Relaxed point defects in C4H4O3N2 (P212121)

Each is one defect in a periodic cell, named by the atoms that it adds and removes. Nearby atoms may have rearranged, and its site needn't be the most stable one. Unless it was free, the lattice is the bulk crystal's, which may come from another functional.

One C vacancy (C31H32N16O24, charge +2), loosely relaxed in r2SCAN+rVV10:
103
Lattice="4.7802 -7.0091 0 -4.7802 -7.0091 0 0 0 -14.4794" pbc="T T T"
O 0.892 -11.128 -14.343
H -1.283 -9.299 -14.3
H -1.407 -2.355 -14.334
O 0.972 -4.021 -14.132
C 0.11 -11.5 -13.486
C 0.149 -4.416 -13.33
C -1.21 -9.4 -13.217
C -1.315 -2.391 -13.248
O -3.931 -6.794 -12.975
N -0.896 -10.789 -12.91
H -0.549 -1.686 -12.916
C 0.076 -12.89 -12.78
H 2.511 -9.157 -12.782
H -0.423 -8.747 -12.829
N -0.94 -3.739 -12.847
H -2.159 -9.154 -12.742
O 0.909 -6.701 -12.74
C 0.113 -5.797 -12.617
C -1.589 -11.578 -11.989
C -1.673 -4.546 -11.984
N 3.809 -5.802 -11.917
N -1.007 -5.744 -11.833
O -2.736 -4.263 -11.45
O 2.205 -4.24 -11.355
H 3.411 -6.562 -11.345
H -1.401 -6.51 -11.266
H 1.383 -10.032 -10.455
O -2.139 -7.759 -10.354
H 1.361 -3.021 -10.442
O 2.647 -7.732 -10.338
N 0.992 -9.274 -9.877
N 0.958 -2.254 -9.89
C -3.164 -8.057 -9.76
C 1.622 -8.051 -9.755
C -0.097 -9.355 -9.063
C -0.127 -2.317 -9.066
H -2.535 -5.67 -8.961
H 2.172 -5.631 -8.969
O -0.874 -10.275 -8.93
N -3.859 -7.263 -8.854
N 0.899 -7.265 -8.863
H 0.434 -5.223 -8.88
O -0.921 -3.221 -8.933
H 0.521 -12.216 -8.845
C -3.491 -5.9 -8.491
C 1.219 -5.887 -8.509
C -0.147 -7.972 -8.341
C -0.141 -0.939 -8.334
O -0.961 -7.602 -7.52
O 3.839 -7.564 -7.505
H -3.4 -5.84 -7.407
H 1.285 -5.813 -7.424
H -1.149 -11.725 -7.117
H -1.09 -4.593 -6.974
O 1.457 -2.911 -6.958
O 1.405 -9.864 -6.82
C -2.51 -9.581 -6.126
C -1.157 -11.689 -6.029
C 2.233 -9.468 -6.026
C -1.141 -4.525 -5.888
H -0.164 -11.936 -5.654
N -1.476 -10.329 -5.616
H 2.87 -5.372 -5.643
H -1.909 -5.202 -5.504
N -1.47 -3.15 -5.524
C -2.442 -8.228 -5.355
O -3.204 -7.289 -5.444
O 1.475 -7.18 -5.421
H -0.177 -4.775 -5.449
C 2.274 -8.084 -5.326
C -0.769 -9.6 -4.677
C -0.729 -2.357 -4.668
N 3.405 -8.148 -4.55
N -1.364 -8.367 -4.528
O 0.227 -9.974 -4.06
H 3.855 -7.359 -4.106
O 0.31 -2.65 -4.096
H -0.959 -7.621 -3.94
H 0.828 -11.22 -3.304
H 0.859 -3.978 -3.197
O -0.396 -6.287 -3.073
N 1.373 -11.886 -2.675
N 1.267 -4.746 -2.64
O -3.977 -6.113 -2.493
C 0.649 -5.971 -2.522
C -2.319 -4.701 -1.869
C 2.407 -4.681 -1.892
O -1.593 -3.724 -1.855
O -1.589 -10.767 -1.795
H -2.834 -8.75 -1.769
H 1.873 -8.815 -1.696
H 0.139 -8.408 -1.746
N 1.419 -6.771 -1.686
H 0.19 -1.339 -1.699
N -3.32 -6.729 -1.466
C -3.606 -8.131 -1.284
C 1.102 -8.143 -1.313
C 2.509 -6.076 -1.229
C -2.219 -5.982 -1.062
O 3.393 -6.489 -0.502
O -1.378 -6.358 -0.272
H -3.602 -8.305 -0.205
H 1.058 -8.208 -0.225

One C vacancy (C31H32N16O24, charge +1, atomic moments summing to 0.8 μB), loosely relaxed in r2SCAN+rVV10:
103
Lattice="4.7802 -7.0091 0 -4.7802 -7.0091 0 0 0 -14.4794" pbc="T T T"
O 0.922 -11.11 -14.296
H -1.291 -9.305 -14.285
H -1.395 -2.365 -14.327
O 0.977 -4.036 -14.155
C 0.135 -11.49 -13.446
C 0.166 -4.431 -13.336
C -1.214 -9.399 -13.202
C -1.294 -2.399 -13.242
N -0.886 -10.78 -12.882
O -3.914 -6.784 -12.935
H -0.53 -1.689 -12.916
C 0.097 -12.873 -12.751
H 2.534 -9.164 -12.772
H -0.432 -8.734 -12.823
O 0.919 -6.716 -12.76
N -0.916 -3.746 -12.843
H -2.163 -9.152 -12.728
C 0.133 -5.801 -12.624
C -1.589 -11.573 -11.976
C -1.642 -4.548 -11.97
N 3.817 -5.792 -11.896
N -0.977 -5.745 -11.822
O -2.702 -4.261 -11.431
O 2.189 -4.242 -11.361
H 3.412 -6.553 -11.331
H -1.383 -6.511 -11.265
H 1.386 -10.026 -10.446
O -2.155 -7.752 -10.356
H 1.357 -3.019 -10.433
O 2.638 -7.727 -10.342
N 0.982 -9.266 -9.883
N 0.947 -2.251 -9.889
C -3.181 -8.054 -9.762
C 1.611 -8.045 -9.761
C -0.112 -9.346 -9.065
C -0.141 -2.315 -9.059
H -2.551 -5.672 -8.957
H 2.163 -5.63 -8.973
O -0.884 -10.273 -8.934
N -3.88 -7.261 -8.863
N 0.886 -7.26 -8.874
H 0.43 -5.216 -8.881
O -0.928 -3.228 -8.926
H 0.511 -12.211 -8.832
C -3.506 -5.905 -8.488
C 1.21 -5.888 -8.515
C -0.166 -7.974 -8.353
C -0.164 -0.946 -8.34
O -0.978 -7.596 -7.531
O 3.816 -7.562 -7.512
H -3.41 -5.854 -7.404
H 1.279 -5.816 -7.43
H -1.157 -11.708 -7.114
H -1.094 -4.599 -6.979
O 1.424 -2.923 -6.924
O 1.397 -9.883 -6.815
C -2.533 -9.574 -6.108
C -1.16 -11.676 -6.026
C 2.227 -9.478 -6.03
C -1.142 -4.536 -5.893
H -0.163 -11.92 -5.659
N -1.487 -10.324 -5.603
H 2.876 -5.371 -5.642
H -1.905 -5.218 -5.51
H -0.175 -4.787 -5.461
N -1.475 -3.165 -5.523
C -2.461 -8.225 -5.356
O -3.224 -7.284 -5.436
O 1.482 -7.185 -5.436
C 2.273 -8.096 -5.345
C -0.774 -9.588 -4.679
C -0.732 -2.371 -4.672
N 3.404 -8.159 -4.561
N -1.371 -8.358 -4.534
O 0.231 -9.954 -4.066
H 3.865 -7.369 -4.133
O 0.302 -2.666 -4.087
H -0.96 -7.611 -3.956
H 0.826 -11.211 -3.309
H 0.888 -3.988 -3.208
O -0.379 -6.285 -3.075
N 1.382 -11.888 -2.711
N 1.299 -4.757 -2.656
O -3.996 -6.106 -2.513
C 0.671 -5.975 -2.528
C -2.326 -4.696 -1.889
C 2.436 -4.694 -1.899
O -1.598 -3.72 -1.864
O -1.552 -10.786 -1.81
H -2.857 -8.758 -1.786
H 1.865 -8.821 -1.68
H 0.137 -8.396 -1.735
N 1.43 -6.772 -1.682
H 0.175 -1.332 -1.69
N -3.307 -6.734 -1.511
C -3.612 -8.13 -1.296
C 1.102 -8.138 -1.301
C 2.524 -6.08 -1.224
C -2.23 -5.981 -1.087
O 3.405 -6.495 -0.495
O -1.393 -6.353 -0.291
H -3.597 -8.286 -0.216
H 1.056 -8.197 -0.214

One C vacancy (C31H32N16O24, charge -1, atomic moments summing to 0.8 μB), loosely relaxed in r2SCAN+rVV10:
103
Lattice="4.7802 -7.0091 0 -4.7802 -7.0091 0 0 0 -14.4794" pbc="T T T"
H -1.08 -9.689 -14.318
O 1.018 -4.021 -14.259
H -1.21 -2.239 -14.265
O 1.079 -11.121 -14.207
C 0.264 -4.379 -13.374
C 0.424 -11.711 -13.315
C -1.009 -9.665 -13.232
C -1.133 -2.296 -13.182
O 0.627 -12.887 -12.876
H -0.257 -8.929 -12.932
H -1.971 -9.385 -12.803
O 0.958 -6.696 -12.84
N -0.752 -3.648 -12.809
H -0.396 -1.574 -12.818
N -0.665 -10.987 -12.734
H 2.684 -9.09 -12.726
C 0.224 -5.747 -12.664
C -1.46 -4.417 -11.889
C -1.42 -11.615 -11.781
N -0.828 -5.641 -11.79
O 2.223 -4.172 -11.425
H -1.272 -6.414 -11.284
O -2.448 -4.074 -11.27
N -0.839 -12.663 -11.173
H 3.333 -6.467 -11.042
H 1.518 -3.065 -10.545
H 1.142 -10.186 -10.385
O 2.515 -7.98 -10.404
O -2.126 -7.717 -10.439
N 1.031 -2.298 -10.001
N 0.767 -9.39 -9.857
C -3.151 -8.071 -9.871
C 1.486 -8.214 -9.799
H 0.474 -12.303 -9.166
C -0.051 -2.413 -9.168
H 0.577 -5.271 -9.094
C -0.292 -9.38 -8.997
N -3.894 -7.321 -8.964
H 2.262 -5.847 -9.009
O -0.779 -3.369 -8.999
N 0.829 -7.347 -8.924
H -2.589 -5.701 -8.907
O -1.099 -10.254 -8.769
C 1.254 -5.988 -8.624
C -3.612 -5.935 -8.619
C -0.159 -1.043 -8.467
C -0.249 -7.977 -8.367
O 3.787 -7.698 -7.652
O -1.027 -7.523 -7.547
H 1.242 -5.854 -7.543
H -3.733 -5.82 -7.543
H -1.021 -4.632 -7.054
H -1.014 -11.701 -7
O 1.378 -9.936 -6.927
O 1.338 -2.973 -6.866
C -2.608 -9.569 -6.088
C 2.192 -9.536 -6.12
C -1.186 -4.597 -5.979
C -1.192 -11.634 -5.927
H -2.002 -5.27 -5.703
N -1.531 -10.261 -5.584
O 1.464 -7.239 -5.558
H 2.763 -5.283 -5.647
N -1.53 -3.233 -5.599
O -3.334 -7.266 -5.542
H -0.279 -4.885 -5.451
H -0.297 -11.915 -5.375
C -2.552 -8.184 -5.411
C 2.243 -8.16 -5.425
C -0.806 -9.45 -4.723
C -0.814 -2.437 -4.719
N -1.45 -8.241 -4.601
N 3.335 -8.227 -4.604
O 0.241 -9.742 -4.161
O 0.213 -2.738 -4.128
H -1.048 -7.478 -4.036
H 3.757 -7.471 -4.044
H 0.974 -10.989 -3.195
H 0.908 -4.008 -3.246
O -0.216 -13.309 -3.111
O -0.365 -6.275 -3.087
N 1.337 -4.774 -2.714
N 1.399 -11.737 -2.638
C 0.69 -5.975 -2.536
C -4 -5.948 -2.486
O -1.53 -10.778 -1.887
C 2.463 -4.69 -1.935
C -2.311 -4.609 -1.786
H 0.132 -8.378 -1.699
N 1.423 -6.753 -1.667
O -1.528 -3.683 -1.724
H 0.259 -1.348 -1.65
H 1.863 -8.801 -1.601
N -3.295 -6.684 -1.557
H -2.8 -8.71 -1.349
C 1.09 -8.11 -1.258
C 2.524 -6.05 -1.204
C -3.626 -8.032 -1.124
C -2.249 -5.948 -1.036
O 3.36 -6.452 -0.431
H 1.024 -8.144 -0.173
O -1.423 -6.335 -0.236
H -3.811 -8.015 -0.051

One C vacancy (C31H32N16O24, charge -3, atomic moments summing to 0.8 μB), loosely relaxed in r2SCAN+rVV10:
103
Lattice="4.7802 -7.0091 0 -4.7802 -7.0091 0 0 0 -14.4794" pbc="T T T"
H -1.137 -9.406 -14.355
H -1.476 -2.418 -14.441
O 0.922 -11.242 -14.215
O 0.915 -4.016 -14.112
C 0.058 -11.65 -13.474
C 0.047 -4.457 -13.401
C -1.385 -2.392 -13.356
C -1.208 -9.488 -13.274
H -0.599 -1.697 -13.059
H -2.209 -9.209 -12.954
N -0.962 -10.869 -12.906
H 2.45 -9.112 -12.903
N -1.05 -3.738 -12.909
H -0.469 -8.829 -12.811
C -0.029 -12.984 -12.739
O -4.016 -6.901 -12.72
O 0.743 -6.749 -12.662
C -0.034 -5.819 -12.676
C 3.089 -4.596 -12.023
C -1.786 -4.499 -12.047
N 3.682 -5.823 -11.881
N -1.158 -5.708 -11.889
O -2.826 -4.188 -11.458
H 3.216 -6.582 -11.381
H -1.584 -6.476 -11.367
O 2.087 -4.242 -11.386
H 1.307 -10.087 -10.461
H 1.424 -3.066 -10.505
O -2.097 -7.802 -10.373
O 2.592 -7.839 -10.382
N 0.923 -9.334 -9.86
N 1.009 -2.31 -9.923
C -3.14 -8.103 -9.808
C 1.569 -8.123 -9.775
H 2.133 -5.673 -9.084
H -2.64 -5.64 -9.118
C -0.105 -2.372 -9.132
C -0.15 -9.389 -9.017
N -3.874 -7.299 -8.954
O -0.89 -3.291 -9.022
H 0.41 -12.279 -8.912
O -0.932 -10.304 -8.862
N 0.871 -7.311 -8.9
H 0.414 -5.27 -8.861
C -3.553 -5.925 -8.601
C 1.22 -5.94 -8.555
C -0.178 -0.985 -8.461
C -0.194 -7.997 -8.362
O 3.75 -7.571 -7.714
O -1.034 -7.563 -7.603
H -3.411 -5.859 -7.523
H 1.372 -5.882 -7.478
O 1.379 -9.844 -6.919
H -1.13 -4.647 -6.877
O 1.387 -2.978 -6.889
H -0.845 -11.679 -6.7
C 2.185 -9.441 -6.077
C -2.63 -9.537 -6.046
O -3.418 -7.231 -5.765
C -1.247 -4.501 -5.802
C -1.156 -11.542 -5.663
O 1.491 -7.136 -5.681
N -1.575 -10.163 -5.457
C -2.636 -8.108 -5.465
N -1.567 -3.114 -5.535
C 2.263 -8.053 -5.399
H 2.798 -5.21 -5.434
H -2.041 -5.139 -5.404
H -0.322 -4.75 -5.285
H -0.319 -11.746 -4.993
C -0.865 -9.258 -4.641
N -1.564 -8.069 -4.624
C -0.871 -2.25 -4.62
N 3.293 -8.05 -4.525
O 0.184 -9.495 -4.086
O 0.166 -2.611 -4.067
H -1.218 -7.281 -4.044
H 1.564 -10.865 -3.262
O -0.071 -6.238 -3.259
H 1.155 -3.97 -3.158
N -2.944 -4.808 -2.999
H 3.691 -7.089 -2.949
N 1.639 -4.773 -2.748
C 0.959 -5.996 -2.619
N -2.649 -7.128 -1.952
O 3.976 -6.815 -2.044
C -2.106 -4.791 -1.987
C 2.763 -4.731 -1.969
O -1.288 -10.769 -1.82
H 0.288 -8.345 -1.833
N 1.63 -6.767 -1.76
H 1.989 -8.838 -1.679
H 0.622 -1.496 -1.691
H -2.534 -9.122 -1.456
O -1.435 -3.824 -1.534
C 1.242 -8.099 -1.369
C -3.184 -8.259 -1.265
C -2.009 -6.15 -1.314
C 2.948 -6.144 -1.331
H 1.135 -8.124 -0.283
O -1.352 -6.343 -0.257
H -3.293 -8.091 -0.189
O 3.148 -6.171 -0.035

One H vacancy (C32H31N16O24, charge +1), loosely relaxed in r2SCAN+rVV10:
103
Lattice="4.7802 -7.0091 0 -4.7802 -7.0091 0 0 0 -14.4794" pbc="T T T"
O 1.023 -4.256 -14.295
H -1.098 -2.377 -14.275
H -1.512 -9.39 -14.209
O 1.011 -10.986 -14.1
C 0.231 -4.605 -13.429
C 0.215 -11.416 -13.283
C -1.052 -2.47 -13.189
C -1.29 -9.419 -13.142
O 0.882 -6.933 -12.978
H -0.483 -8.723 -12.905
N -0.757 -3.857 -12.867
N -0.879 -10.765 -12.775
O -3.788 -6.706 -12.797
C 0.156 -5.982 -12.752
H -0.27 -1.817 -12.789
H 2.773 -9.221 -12.734
C 0.205 -12.81 -12.614
H -2.176 -9.157 -12.567
C -1.486 -4.635 -11.96
C -1.596 -11.608 -11.926
N -0.887 -5.879 -11.879
N 3.879 -5.784 -11.804
O 2.108 -4.351 -11.404
O -2.485 -4.286 -11.362
H -1.325 -6.63 -11.321
H 3.476 -6.567 -11.264
H 1.406 -10.063 -10.444
O -2.166 -7.785 -10.381
O 2.631 -7.766 -10.395
H 1.372 -3.08 -10.431
N 0.97 -9.297 -9.923
N 0.951 -2.305 -9.908
C -3.194 -8.095 -9.792
C 1.609 -8.081 -9.798
C -0.128 -9.372 -9.105
C -0.145 -2.369 -9.087
H 0.413 -12.262 -8.952
O -0.906 -10.294 -8.987
H -2.633 -5.671 -9.046
H 2.198 -5.677 -8.974
O -0.922 -3.291 -8.957
N -3.914 -7.297 -8.916
N 0.896 -7.295 -8.905
H 0.469 -5.244 -8.845
C -3.584 -5.92 -8.58
C 1.246 -5.937 -8.513
C -0.169 -8.003 -8.394
C -0.196 -0.993 -8.395
O -0.978 -7.613 -7.575
O 3.767 -7.608 -7.586
H -3.508 -5.832 -7.498
H 1.335 -5.901 -7.428
H -1.145 -4.652 -7.108
H -1.034 -11.679 -7.006
O 1.431 -3.022 -6.97
O 1.373 -9.918 -6.868
C -2.567 -9.58 -6.163
C 2.217 -9.542 -6.083
C -1.178 -4.622 -6.02
C -1.096 -11.595 -5.922
O -3.398 -7.296 -5.653
H -1.95 -5.304 -5.654
N -1.487 -10.23 -5.591
H -0.207 -4.898 -5.613
N -1.488 -3.26 -5.606
H -0.123 -11.798 -5.479
C -2.59 -8.187 -5.501
H 2.941 -5.291 -5.54
C 2.299 -8.187 -5.352
O 1.526 -7.254 -5.41
C -0.833 -9.398 -4.703
C -0.745 -2.501 -4.725
N 3.418 -8.291 -4.568
N -1.515 -8.203 -4.649
H -1.129 -7.403 -4.154
O 0.296 -2.825 -4.158
O 0.168 -9.649 -4.034
H 3.844 -7.536 -4.021
H 1.077 -3.959 -3.311
H 0.854 -10.929 -3.2
O -0.284 -6.193 -3.159
O -0.379 -13.243 -3.01
N 1.452 -4.729 -2.705
N 1.29 -11.686 -2.643
C 0.73 -5.866 -2.599
C 0.682 -12.908 -2.495
C -2.361 -4.58 -1.871
C 2.524 -4.629 -1.833
O -1.606 -3.637 -1.765
H 0.233 -1.347 -1.751
O -1.493 -10.713 -1.717
H -2.804 -8.705 -1.682
H 0.148 -8.311 -1.706
N -3.32 -6.68 -1.649
N 1.407 -6.694 -1.595
C -3.601 -8.064 -1.297
C 1.008 -7.865 -1.212
C -2.241 -5.967 -1.198
C 2.555 -5.942 -1.048
O -1.35 -6.371 -0.472
H 1.561 -8.37 -0.425
O 3.325 -6.386 -0.255
H -3.653 -8.146 -0.211

One H vacancy (C32H31N16O24, charge -1), loosely relaxed in r2SCAN+rVV10:
103
Lattice="4.7802 -7.0091 0 -4.7802 -7.0091 0 0 0 -14.4794" pbc="T T T"
H -1.294 -2.409 -14.365
H -1.314 -9.343 -14.301
O 1.011 -4.125 -14.161
O 1.01 -11.065 -14.093
C 0.169 -4.515 -13.381
C 0.172 -11.466 -13.32
C -1.228 -2.435 -13.278
C -1.247 -9.397 -13.216
H -0.472 -8.713 -12.861
N -0.894 -3.794 -12.875
H -0.459 -1.742 -12.928
N -0.915 -10.761 -12.83
H 2.592 -9.181 -12.838
H -2.204 -9.133 -12.771
O 0.892 -6.798 -12.748
O -3.886 -6.745 -12.685
C 0.11 -5.874 -12.66
C 0.109 -12.833 -12.606
C -1.644 -11.542 -11.956
C -1.609 -4.556 -11.972
N -0.98 -5.773 -11.835
N 3.776 -5.743 -11.811
O -2.622 -4.224 -11.366
O 2.098 -4.226 -11.379
H -1.403 -6.526 -11.282
H 3.354 -6.506 -11.267
H 1.391 -10.021 -10.447
H 1.376 -3.018 -10.442
O -2.142 -7.75 -10.329
O 2.641 -7.744 -10.347
N 0.968 -9.261 -9.893
N 0.961 -2.258 -9.883
C -3.18 -8.055 -9.757
C 1.608 -8.048 -9.766
C -0.128 -9.336 -9.077
C -0.141 -2.331 -9.073
O -0.907 -10.259 -8.956
H -2.615 -5.64 -8.975
H 2.184 -5.636 -8.951
O -0.922 -3.253 -8.959
H 0.436 -12.223 -8.893
N -3.906 -7.263 -8.883
N 0.889 -7.259 -8.884
H 0.455 -5.209 -8.842
C -3.572 -5.892 -8.522
C 1.23 -5.897 -8.496
C -0.178 -7.964 -8.374
C -0.2 -0.955 -8.379
O -1.002 -7.565 -7.578
O 3.744 -7.561 -7.599
H 1.31 -5.852 -7.411
H -3.506 -5.822 -7.438
H -1.001 -11.665 -6.963
O 1.393 -9.847 -6.891
H -1.193 -4.688 -6.948
O 1.339 -2.986 -6.939
C -2.641 -9.558 -6.127
C 2.192 -9.496 -6.041
C -1.141 -11.554 -5.888
C -1.269 -4.602 -5.864
O -3.461 -7.275 -5.69
N -1.56 -10.194 -5.595
C -2.657 -8.161 -5.479
O 1.549 -7.169 -5.508
H -2.07 -5.241 -5.484
H 2.878 -5.248 -5.542
N -1.556 -3.22 -5.522
H -0.208 -11.736 -5.351
H -0.325 -4.88 -5.4
C 2.28 -8.124 -5.34
C -0.863 -9.337 -4.729
N -1.585 -8.155 -4.637
C -0.81 -2.455 -4.633
N 3.363 -8.231 -4.508
O 0.186 -9.577 -4.178
H -1.187 -7.363 -4.123
O 0.235 -2.787 -4.094
H 3.833 -7.466 -3.976
O -0.132 -6.337 -3.168
H 1.076 -4.025 -3.164
O -0.147 -13.296 -3.133
N -3.194 -4.781 -2.781
N 1.528 -4.808 -2.678
C 0.889 -6.026 -2.579
C -3.861 -5.937 -2.598
C -2.166 -4.757 -1.906
H 0.303 -8.434 -1.838
C 2.595 -4.73 -1.816
H 2.013 -8.896 -1.723
N 1.609 -6.828 -1.699
O -1.342 -3.86 -1.715
H 0.207 -1.326 -1.726
O -1.453 -10.796 -1.617
H -2.875 -8.852 -1.598
N -3.203 -6.78 -1.643
C 1.252 -8.199 -1.358
C -3.612 -8.116 -1.262
C -2.149 -6.101 -1.13
C 2.638 -6.114 -1.139
H 1.156 -8.277 -0.276
O -1.355 -6.489 -0.276
O 3.409 -6.492 -0.276
H -3.705 -8.173 -0.178

One O vacancy (C32H32N16O23, charge -2), loosely relaxed in r2SCAN+rVV10:
103
Lattice="4.7802 -7.0091 0 -4.7802 -7.0091 0 0 0 -14.4794" pbc="T T T"
H -1.133 -9.497 -14.323
O 1.051 -4.042 -14.175
H -1.227 -2.318 -14.214
O 1.232 -11.187 -13.997
C 0.357 -11.672 -13.25
C 0.277 -4.433 -13.314
C -1.053 -9.552 -13.238
C -1.118 -2.352 -13.13
H -0.261 -8.882 -12.893
N -0.771 -10.916 -12.849
H -2 -9.249 -12.788
O 0.932 -6.763 -12.832
H -0.358 -1.63 -12.811
H 2.712 -9.118 -12.66
N -0.746 -3.7 -12.739
C 0.288 -12.995 -12.613
C 0.211 -5.797 -12.646
C -1.538 -11.67 -12.017
N 3.906 -5.881 -11.919
C -1.466 -4.481 -11.851
N -0.854 -5.711 -11.778
H 3.473 -6.622 -11.371
O 2.186 -4.354 -11.427
H -1.306 -6.491 -11.286
O -2.457 -4.15 -11.216
H 1.458 -3.094 -10.515
H 1.385 -10.054 -10.401
O -2.104 -7.789 -10.449
O 2.658 -7.794 -10.316
N 1.018 -2.323 -9.979
N 0.945 -9.282 -9.879
C -3.136 -8.11 -9.867
C 1.611 -8.084 -9.753
C -0.155 -9.336 -9.06
H -2.629 -5.668 -9.115
C -0.065 -2.4 -9.133
H 0.418 -12.307 -8.969
N -3.864 -7.329 -8.983
H 2.186 -5.673 -9.005
O -0.82 -3.345 -8.981
O -0.933 -10.264 -8.918
N 0.889 -7.282 -8.884
H 0.47 -5.23 -8.838
C -3.558 -5.955 -8.628
C 1.248 -5.923 -8.512
C -0.134 -1.04 -8.451
C -0.201 -7.966 -8.389
O 3.829 -7.651 -7.636
O -1.039 -7.542 -7.61
H -3.455 -5.887 -7.546
H 1.361 -5.869 -7.431
H -1.064 -11.662 -7.039
H -1.119 -4.601 -7.047
O 1.332 -9.92 -6.875
O 1.34 -2.981 -6.905
C -2.622 -9.558 -6.104
C 2.159 -9.503 -6.074
C -1.175 -11.607 -5.957
C -1.209 -4.56 -5.962
N -1.539 -10.25 -5.587
O -3.357 -7.262 -5.578
H 2.832 -5.295 -5.626
H -1.988 -5.247 -5.626
N -1.543 -3.201 -5.571
H -0.23 -11.852 -5.476
O 1.437 -7.21 -5.521
H -0.261 -4.83 -5.502
C -2.587 -8.2 -5.433
C 2.208 -8.153 -5.393
C -0.832 -9.452 -4.706
C -0.818 -2.415 -4.695
N -1.495 -8.254 -4.596
N 3.31 -8.22 -4.573
O 0.209 -9.742 -4.119
H -1.085 -7.473 -4.063
O 0.229 -2.711 -4.12
H 3.725 -7.457 -4.022
H 0.933 -3.963 -3.262
O -0.359 -6.224 -3.187
H 0.892 -10.96 -3.143
O -0.324 -13.277 -3.034
N 1.347 -4.743 -2.73
N 1.311 -11.707 -2.575
C 0.687 -5.943 -2.609
C 0.694 -12.924 -2.434
C 2.433 -4.677 -1.889
O -1.567 -10.759 -1.771
H 0.083 -8.339 -1.793
C -2.353 -4.596 -1.773
H 1.802 -8.795 -1.66
N 1.401 -6.74 -1.741
O -1.572 -3.657 -1.717
N -3.349 -6.655 -1.533
H 0.17 -1.292 -1.543
H -2.878 -8.697 -1.415
C 1.036 -8.087 -1.334
C 2.459 -6.033 -1.188
C -3.662 -8.006 -1.098
C -2.263 -5.933 -1.066
O 3.229 -6.437 -0.343
O -1.394 -6.346 -0.312
H 0.95 -8.112 -0.249
H -3.747 -8.005 -0.01

One O vacancy (C32H32N16O23, charge -1, atomic moments summing to 0.6 μB), loosely relaxed in r2SCAN+rVV10:
103
Lattice="4.7802 -7.0091 0 -4.7802 -7.0091 0 0 0 -14.4794" pbc="T T T"
H -1.144 -9.489 -14.305
O 1.024 -4.046 -14.193
H -1.246 -2.308 -14.219
O 1.179 -11.186 -14.047
C 0.334 -11.67 -13.266
C 0.256 -4.425 -13.329
C -1.065 -9.539 -13.219
C -1.138 -2.349 -13.136
H -0.277 -8.864 -12.878
N -0.769 -10.899 -12.826
H -2.013 -9.241 -12.77
O 0.933 -6.755 -12.832
N -0.767 -3.704 -12.756
H -0.375 -1.633 -12.812
H 2.692 -9.118 -12.664
C 0.2 -5.805 -12.652
C 0.282 -12.998 -12.63
C -1.528 -11.662 -11.988
N 3.915 -5.868 -11.897
C -1.486 -4.492 -11.869
N -0.868 -5.724 -11.794
H 3.484 -6.613 -11.356
O 2.194 -4.343 -11.401
H -1.315 -6.501 -11.294
O -2.477 -4.167 -11.237
H 1.456 -3.1 -10.513
H 1.364 -10.062 -10.415
O -2.115 -7.792 -10.424
O 2.636 -7.801 -10.309
N 1.013 -2.331 -9.97
N 0.929 -9.292 -9.881
C -3.148 -8.112 -9.855
C 1.59 -8.09 -9.752
C -0.167 -9.347 -9.066
H -2.64 -5.667 -9.119
C -0.073 -2.407 -9.138
H 0.408 -12.303 -8.965
N -3.88 -7.325 -8.972
H 2.171 -5.676 -9.019
O -0.832 -3.34 -8.98
O -0.944 -10.265 -8.908
N 0.866 -7.283 -8.881
H 0.457 -5.231 -8.848
C -3.567 -5.949 -8.624
C 1.236 -5.922 -8.52
C -0.211 -7.967 -8.38
C -0.144 -1.033 -8.444
O 3.825 -7.659 -7.622
O -1.037 -7.559 -7.584
H -3.457 -5.878 -7.543
H 1.353 -5.864 -7.439
H -1.062 -11.666 -7.035
H -1.113 -4.61 -7.048
O 1.355 -9.907 -6.901
O 1.367 -2.963 -6.919
C -2.603 -9.556 -6.113
C 2.173 -9.507 -6.092
C -1.17 -11.607 -5.953
C -1.203 -4.566 -5.964
N -1.532 -10.246 -5.589
O -3.345 -7.258 -5.577
H -1.984 -5.25 -5.625
H 2.834 -5.29 -5.618
N -1.543 -3.204 -5.578
H -0.226 -11.853 -5.47
O 1.445 -7.214 -5.525
H -0.257 -4.832 -5.498
C -2.571 -8.182 -5.429
C 2.22 -8.144 -5.395
C -0.821 -9.442 -4.711
C -0.815 -2.412 -4.705
N -1.481 -8.24 -4.599
N 3.319 -8.212 -4.581
O 0.217 -9.735 -4.131
H -1.078 -7.465 -4.05
O 0.227 -2.71 -4.134
H 3.736 -7.454 -4.021
H 0.932 -10.971 -3.164
O -0.364 -6.216 -3.157
H 0.931 -3.957 -3.241
O -0.272 -13.287 -3.062
N 1.344 -4.733 -2.706
N 1.355 -11.716 -2.6
C 0.68 -5.934 -2.578
C 0.735 -12.936 -2.453
C 2.447 -4.672 -1.894
O -1.545 -10.765 -1.789
H 0.084 -8.341 -1.778
C -2.328 -4.593 -1.781
H 1.808 -8.788 -1.652
N 1.397 -6.735 -1.715
O -1.55 -3.662 -1.719
N -3.323 -6.671 -1.541
H 0.178 -1.296 -1.542
H -2.871 -8.713 -1.394
C 1.038 -8.089 -1.319
C 2.478 -6.045 -1.195
C -3.654 -8.014 -1.093
C -2.255 -5.942 -1.056
O 3.281 -6.463 -0.396
O -1.397 -6.341 -0.292
H 0.954 -8.124 -0.235
H -3.748 -7.993 -0.005
